Relaxed structures: P3221 SiO2(10-10) on Pcca BiGaO3(100)

2 cells of SiO2(10-10) on 1 of BiGaO3(100), with [0001] along [010]; the film is strained by +1.3% and −4.5% in the plane and +1.3% along its normal. The learned potential PET-MAD placed the film on the substrate, for up to three pairs of terminations. DFT then relaxed up to 6 Å on each side of the interface, with the rest of the substrate held and the rest of the film rigid, and the same atoms of each slab alone.

The interface (14 Bi, 14 Ga, 102 O and 30 Si atoms), relaxed in r2SCAN+rVV10:
160
Lattice="5.1431 0 0 0 9.8779 0 0 0 53.76" pbc="T T F"
O 3.679 4.163 7.107
O 3.116 6.975 7.214
O 1.654 9.649 7.229
Bi 4.786 5.827 7.559
Bi 0.261 1.045 7.992
Ga 2.668 8.46 8.13
Ga 2.75 3.908 8.633
O 4.213 9.347 8.742
O 0.973 4.083 8.81
O 3.402 2.423 9.505
O 3.691 5.306 9.713
O 1.954 7.8 9.737
O 1.083 0.722 9.987
Bi 0.038 8.764 10.724
Ga 2.596 1.407 10.82
Bi 0.042 3.749 10.786
Ga 2.566 6.405 10.792
O 1.085 5.54 11.476
O 3.913 0.478 11.668
O 1.838 2.521 12.117
O 3.322 7.296 12.237
O 3.956 4.435 12.642
O 1.187 9.374 12.642
Bi 0 1.125 13.483
Ga 2.572 3.549 13.483
Bi 0 6.064 13.483
Ga 2.572 8.488 13.483
O 1.187 4.435 14.324
O 3.956 9.374 14.324
O 3.289 2.47 14.836
O 1.854 7.408 14.836
O 1.187 0.504 15.349
O 3.956 5.443 15.349
Ga 2.572 1.39 16.19
Bi 0 3.814 16.19
Ga 2.572 6.329 16.19
Bi 0 8.753 16.19
O 3.956 0.504 17.031
O 1.187 5.443 17.031
O 1.854 2.47 17.543
O 3.289 7.408 17.543
O 3.956 4.435 18.055
O 1.187 9.374 18.055
Bi 0 1.125 18.896
Ga 2.572 3.549 18.896
Bi 0 6.064 18.896
Ga 2.572 8.488 18.896
O 1.187 4.435 19.738
O 3.956 9.374 19.738
O 3.245 2.503 20.302
O 1.864 7.434 20.326
O 1.291 0.519 20.562
O 4.09 5.499 20.847
Bi 5.141 3.654 21.547
Ga 2.591 6.266 21.551
Bi 0.141 8.956 21.63
Ga 2.611 1.29 21.695
O 4.333 0.933 22.405
O 1.444 5.132 22.466
O 1.867 9.638 22.839
O 1.815 2.481 22.911
O 3.132 6.99 23.226
O 4.206 4.301 23.585
Ga 2.404 4.007 23.681
Ga 2.832 8.651 24.021
O 4.631 8.818 24.283
Bi 4.959 6.219 24.361
Bi 0.195 0.928 24.532
O 1.721 4.434 25.321
O 1.879 9.169 25.514
O 3.691 1.19 25.913
O 3.715 6.1 26
Si 2.477 5.22 26.532
Si 2.583 0.274 26.611
O 1.361 1.241 27.121
O 1.358 6.252 27.1
O 2.965 4.257 27.747
O 3.049 9.246 27.858
O 0.192 3.28 28.265
O 0.251 8.25 28.345
Si 0.799 1.813 28.527
Si 0.792 6.747 28.525
Si 4.179 4.263 28.824
Si 4.247 9.218 28.93
O 4.761 5.754 29.017
O 4.811 0.833 29.131
O 1.988 1.855 29.614
O 1.96 6.747 29.643
O 3.683 3.73 30.265
O 3.7 8.642 30.328
Si 2.518 2.763 30.831
Si 2.502 7.685 30.836
O 1.335 3.703 31.397
O 1.328 8.641 31.393
O 3.042 1.802 32.018
O 3.042 6.741 32.018
O 0.231 0.812 32.583
O 0.231 5.751 32.583
Si 0.782 4.255 32.803
Si 0.782 9.194 32.803
Si 4.21 1.786 33.131
Si 4.21 6.725 33.131
O 4.763 3.28 33.354
O 4.763 8.219 33.354
O 1.948 4.272 33.918
O 1.948 9.211 33.918
O 3.664 1.23 34.539
O 3.664 6.168 34.539
Si 2.497 0.271 35.105
Si 2.497 5.21 35.105
O 1.329 1.228 35.673
O 1.329 6.167 35.673
O 3.042 4.272 36.294
O 3.042 9.211 36.294
O 0.231 3.281 36.86
O 0.231 8.22 36.86
Si 0.782 1.786 37.08
Si 0.782 6.725 37.08
Si 4.21 4.255 37.408
Si 4.21 9.194 37.408
O 4.763 0.811 37.63
O 4.763 5.75 37.63
O 1.948 1.803 38.194
O 1.948 6.742 38.194
O 3.664 3.699 38.815
O 3.664 8.638 38.815
Si 2.497 2.74 39.382
Si 2.497 7.679 39.382
O 1.329 3.697 39.949
O 1.329 8.636 39.949
O 3.042 1.802 40.57
O 3.042 6.741 40.57
O 0.231 0.812 41.136
O 0.231 5.751 41.136
Si 0.782 4.255 41.356
Si 0.782 9.194 41.356
Si 4.201 1.792 41.685
Si 4.201 6.731 41.685
O 4.774 3.279 41.927
O 4.774 8.218 41.927
O 2.003 4.229 42.423
O 2.003 9.168 42.423
O 3.575 1.291 43.081
O 3.575 6.23 43.081
Si 2.53 0.205 43.642
Si 2.53 5.144 43.642
O 1.238 0.806 44.376
O 1.238 5.745 44.376
O 3.333 4.215 44.714
O 3.333 9.154 44.714
O 5.062 2.522 45.692
O 5.062 7.461 45.692
Si 4.47 3.946 45.756
Si 4.47 8.885 45.756
Si 1.073 1.366 45.945
Si 1.073 6.305 45.945
O 0.087 0.12 46.561
O 2.369 1.795 46.647
O 0.087 5.059 46.561
O 2.369 6.734 46.647

The strained slab of P3221 SiO2(10-10) alone (60 O and 30 Si atoms), relaxed in r2SCAN+rVV10:
90
Lattice="5.1431 0 0 0 9.8779 0 0 0 34.56" pbc="T T F"
O 2.955 4.848 6.526
O 3.463 0.345 6.707
Si 2.432 5.055 7.918
Si 2.628 0.311 7.958
O 1.46 1.3 8.447
O 1.402 6.167 8.461
O 2.906 4.241 9.239
O 2.899 9.196 9.221
O 0.168 3.227 9.613
O 0.157 8.144 9.605
Si 0.805 1.765 9.847
Si 0.795 6.69 9.863
Si 4.185 4.204 10.226
Si 4.185 9.137 10.206
O 4.791 0.747 10.328
O 4.78 5.69 10.379
O 1.927 1.817 11.008
O 1.935 6.759 11.003
O 3.706 3.657 11.665
O 3.702 8.609 11.652
Si 2.495 2.733 12.204
Si 2.5 7.676 12.201
O 1.335 3.702 12.765
O 1.337 8.64 12.766
O 3.035 1.79 13.388
O 3.035 6.729 13.388
O 0.225 0.799 13.954
O 0.225 5.738 13.954
Si 0.776 4.242 14.174
Si 0.776 9.181 14.174
Si 4.203 1.773 14.502
Si 4.203 6.712 14.502
O 4.757 3.267 14.724
O 4.757 8.206 14.724
O 1.942 4.26 15.289
O 1.942 9.198 15.289
O 3.658 1.217 15.91
O 3.658 6.156 15.91
Si 2.49 0.258 16.476
Si 2.49 5.197 16.476
O 1.322 1.215 17.044
O 1.322 6.154 17.044
O 3.035 4.259 17.665
O 3.035 9.198 17.665
O 0.225 3.269 18.23
O 0.225 8.207 18.23
Si 0.776 1.773 18.45
Si 0.776 6.712 18.45
Si 4.203 4.242 18.778
Si 4.203 9.181 18.778
O 4.757 0.798 19.001
O 4.757 5.737 19.001
O 1.942 1.79 19.565
O 1.942 6.729 19.565
O 3.658 3.686 20.186
O 3.658 8.625 20.186
Si 2.49 2.727 20.752
Si 2.49 7.666 20.752
O 1.322 3.684 21.32
O 1.322 8.623 21.32
O 3.035 1.79 21.941
O 3.035 6.729 21.941
O 0.225 0.799 22.506
O 0.225 5.738 22.506
Si 0.776 4.242 22.727
Si 0.776 9.181 22.727
Si 4.194 1.779 23.055
Si 4.194 6.718 23.055
O 4.767 3.266 23.297
O 4.767 8.205 23.297
O 1.997 4.216 23.793
O 1.997 9.155 23.793
O 3.569 1.278 24.451
O 3.569 6.217 24.451
Si 2.523 0.192 25.013
Si 2.523 5.131 25.013
O 1.232 0.793 25.746
O 1.232 5.732 25.746
O 3.327 4.202 26.085
O 3.327 9.141 26.085
O 5.055 2.51 27.063
Si 4.463 3.933 27.127
O 5.055 7.449 27.063
Si 4.463 8.872 27.127
Si 1.066 1.353 27.315
Si 1.066 6.292 27.315
O 0.08 0.107 27.931
O 0.08 5.046 27.931
O 2.362 1.782 28.017
O 2.362 6.721 28.017

The interface (14 Bi, 14 Ga, 102 O and 30 Si atoms), relaxed in r2SCAN+rVV10:
160
Lattice="5.1431 0 0 0 9.8779 0 0 0 53.76" pbc="T T F"
O 3.679 4.163 6.572
O 3.116 6.975 6.679
O 1.654 9.649 6.694
Bi 4.786 5.827 7.024
Bi 0.261 1.045 7.457
Ga 2.668 8.46 7.595
Ga 2.75 3.908 8.098
O 4.213 9.347 8.207
O 0.973 4.083 8.275
O 3.402 2.423 8.97
O 3.691 5.306 9.178
O 1.954 7.8 9.201
O 1.083 0.722 9.452
Bi 0.038 8.764 10.189
Ga 2.596 1.407 10.285
Bi 0.042 3.749 10.25
Ga 2.566 6.405 10.257
O 1.085 5.54 10.941
O 3.913 0.478 11.133
O 1.838 2.521 11.582
O 3.322 7.296 11.702
O 3.956 4.435 12.107
O 1.187 9.374 12.107
Bi 0 1.125 12.948
Ga 2.572 3.549 12.948
Bi 0 6.064 12.948
Ga 2.572 8.488 12.948
O 1.187 4.435 13.789
O 3.956 9.374 13.789
O 3.289 2.47 14.301
O 1.854 7.408 14.301
O 1.187 0.504 14.813
O 3.956 5.443 14.813
Ga 2.572 1.39 15.654
Bi 0 3.814 15.654
Ga 2.572 6.329 15.654
Bi 0 8.753 15.654
O 3.956 0.504 16.496
O 1.187 5.443 16.496
O 1.854 2.47 17.008
O 3.289 7.408 17.008
O 3.956 4.435 17.52
O 1.187 9.374 17.52
Bi 0 1.125 18.361
Ga 2.572 3.549 18.361
Bi 0 6.064 18.361
Ga 2.572 8.488 18.361
O 1.187 4.435 19.202
O 3.956 9.374 19.202
O 3.271 2.492 19.723
O 1.825 7.443 19.724
O 1.358 0.467 20.055
O 3.877 5.363 20.184
Bi 5.104 3.757 21.021
Ga 2.489 6.246 20.981
Bi 0.139 8.883 21.042
Ga 2.65 1.32 21.114
O 4.38 0.926 21.698
O 1.026 5.5 21.798
O 1.944 2.53 22.4
O 3.205 7.111 22.468
O 1.824 9.596 22.505
O 4.05 4.356 23.119
Bi 4.944 6.241 23.535
Bi 0.377 0.947 23.646
O 4.551 8.963 23.71
Ga 2.791 8.496 23.809
Ga 2.692 3.384 23.865
O 1.453 4.265 24.888
O 3.358 2.117 25.062
O 1.7 9.3 25.12
O 3.229 7.014 25.15
O 0.28 6.15 26.179
O 0.316 1.197 26.294
Si 0.845 4.628 26.332
Si 4.17 2.185 26.461
Si 4.136 7.121 26.486
Si 0.862 9.539 26.464
O 4.726 3.683 26.703
O 4.72 8.606 26.714
O 1.856 4.62 27.589
O 3.401 1.693 27.781
O 1.779 9.487 27.777
O 3.495 6.639 27.878
Si 2.445 5.692 28.646
Si 2.423 0.778 28.67
O 1.328 1.803 29.262
O 1.329 6.689 29.259
O 3.108 4.862 29.858
O 3.11 9.854 29.878
O 0.273 8.806 30.445
O 0.284 3.88 30.455
Si 0.824 2.38 30.672
Si 0.829 7.308 30.659
Si 4.255 4.852 30.995
Si 4.255 9.79 30.995
O 4.808 1.407 31.217
O 4.808 6.346 31.217
O 1.993 2.399 31.782
O 1.993 7.338 31.782
O 3.709 4.295 32.403
O 3.709 9.234 32.403
Si 2.542 3.336 32.969
Si 2.542 8.275 32.969
O 1.374 4.293 33.537
O 1.374 9.232 33.537
O 3.087 2.399 34.158
O 3.087 7.338 34.158
O 0.276 1.408 34.723
O 0.276 6.347 34.723
Si 0.827 4.851 34.943
Si 0.827 9.79 34.943
Si 4.255 2.382 35.271
Si 4.255 7.321 35.271
O 4.808 3.876 35.494
O 4.808 8.815 35.494
O 1.993 4.869 36.058
O 1.993 9.807 36.058
O 3.709 1.826 36.679
O 3.709 6.765 36.679
Si 2.542 0.867 37.245
Si 2.542 5.806 37.245
O 1.374 1.824 37.813
O 1.374 6.763 37.813
O 3.087 4.868 38.434
O 3.087 9.807 38.434
O 0.276 3.878 38.999
O 0.276 8.817 38.999
Si 0.827 2.382 39.219
Si 0.827 7.321 39.219
Si 4.255 4.852 39.547
Si 4.255 9.79 39.547
O 4.808 1.407 39.77
O 4.808 6.346 39.77
O 1.993 2.399 40.334
O 1.993 7.338 40.334
O 3.695 4.311 40.958
O 3.695 9.25 40.958
Si 2.534 3.345 41.514
Si 2.534 8.284 41.514
O 1.33 4.276 42.068
O 1.33 9.214 42.068
O 3.093 2.432 42.72
O 3.093 7.371 42.72
O 0.241 1.358 43.369
O 0.241 6.297 43.369
Si 0.843 4.812 43.504
Si 0.843 9.751 43.504
Si 4.229 2.372 43.86
Si 4.229 7.311 43.86
O 4.871 3.825 44.126
O 4.871 8.764 44.126
O 2.115 4.856 44.509
O 2.115 9.796 44.509
O 3.608 1.877 45.272
O 3.608 6.816 45.272
Si 2.545 0.793 45.801
Si 2.545 5.732 45.801
O 1.974 0.648 47.184
O 1.974 5.587 47.184

The strained slab of P3221 SiO2(10-10) alone (60 O and 30 Si atoms), relaxed in r2SCAN+rVV10:
90
Lattice="5.1431 0 0 0 9.8779 0 0 0 35.84" pbc="T T F"
O 1.246 8.784 7.012
O 2.839 1.349 7.229
O 0.295 1.331 7.496
O 0.248 6.268 7.594
Si 0.036 7.876 7.603
Si 1.593 0.388 7.7
O 4.358 3.646 7.927
Si 4.1 2.012 8.06
O 3.901 8.535 8.096
Si 4.882 5.037 8.612
O 1.749 0.018 9.263
O 3.597 5.688 9.378
O 1.089 4.724 9.493
O 3.771 1.706 9.633
Si 2.554 0.885 10.349
Si 2.289 5.473 10.331
O 1.479 1.939 10.927
O 1.531 6.809 10.893
O 3.073 9.81 11.534
O 2.956 4.75 11.625
O 0.252 3.869 12.083
O 0.256 8.788 12.068
Si 0.826 2.382 12.317
Si 0.85 7.306 12.285
Si 4.248 4.839 12.635
Si 4.248 9.778 12.635
O 4.802 1.395 12.857
O 4.802 6.334 12.857
O 1.987 2.387 13.422
O 1.987 7.326 13.422
O 3.703 4.283 14.043
O 3.703 9.222 14.043
Si 2.535 3.324 14.609
Si 2.535 8.263 14.609
O 1.367 4.281 15.177
O 1.367 9.22 15.177
O 3.08 2.386 15.798
O 3.08 7.325 15.798
O 0.27 1.396 16.363
O 0.27 6.335 16.363
Si 0.821 4.839 16.583
Si 0.821 9.778 16.583
Si 4.248 2.37 16.911
Si 4.248 7.309 16.911
O 4.802 3.864 17.134
O 4.802 8.803 17.134
O 1.987 4.856 17.698
O 1.987 9.795 17.698
O 3.703 1.814 18.319
O 3.703 6.753 18.319
Si 2.535 0.855 18.885
Si 2.535 5.793 18.885
O 1.367 1.812 19.453
O 1.367 6.751 19.453
O 3.08 4.856 20.074
O 3.08 9.795 20.074
O 0.27 3.865 20.64
O 0.27 8.804 20.64
Si 0.821 2.37 20.86
Si 0.821 7.309 20.86
Si 4.248 4.839 21.188
Si 4.248 9.778 21.188
O 4.802 1.395 21.41
O 4.802 6.334 21.41
O 1.987 2.387 21.974
O 1.987 7.326 21.974
O 3.688 4.299 22.598
O 3.688 9.238 22.598
Si 2.527 3.333 23.154
Si 2.527 8.271 23.154
O 1.323 4.263 23.708
O 1.323 9.202 23.708
O 3.086 2.42 24.36
O 3.086 7.359 24.36
O 0.234 1.346 25.009
O 0.234 6.285 25.009
Si 0.836 4.8 25.144
Si 0.836 9.739 25.144
Si 4.222 2.36 25.5
Si 4.222 7.299 25.5
O 4.864 3.812 25.766
O 4.864 8.751 25.766
O 2.109 4.844 26.149
O 2.109 9.783 26.149
O 3.601 1.865 26.912
O 3.601 6.804 26.912
Si 2.539 0.78 27.441
Si 2.539 5.719 27.441
O 1.968 0.635 28.824
O 1.968 5.574 28.824
